Relaxed crystal structures

MgGaO(PO4) (C2/c), relaxed in r2SCAN:
{"group": "C2/c", "cell": {"a": 7.531, "b": 7.559, "c": 6.993, "beta": 120.87}, "sites": [["Mg", "4c", 0.25, 0.25, 0], ["Ga", "4a", 0, 0, 0], ["P", "4e", 0, 0.375, 0.25], ["O", "4e", 0, 0.8952, 0.25], ["O", "8f", 0.038, 0.2548, 0.0973], ["O", "8f", 0.1888, 0.4968, 0.3731]]}

Na2BaCuV2O8 (C2/c), relaxed in r2SCAN:
{"group": "C2/c", "cell": {"a": 9.352, "b": 5.712, "c": 13.994, "beta": 92.92}, "sites": [["Na", "8f", 0.1608, 0.4267, 0.0882], ["Ba", "4e", 0, 0.8837, 0.25], ["Cu", "4a", 0, 0, 0], ["V", "8f", 0.1776, 0.4194, 0.3716], ["O", "8f", 0.0555, 0.1953, 0.3944], ["O", "8f", 0.1277, 0.3279, 0.9229], ["O", "8f", 0.1514, 0.1453, 0.5839], ["O", "8f", 0.1821, 0.4685, 0.253]]}
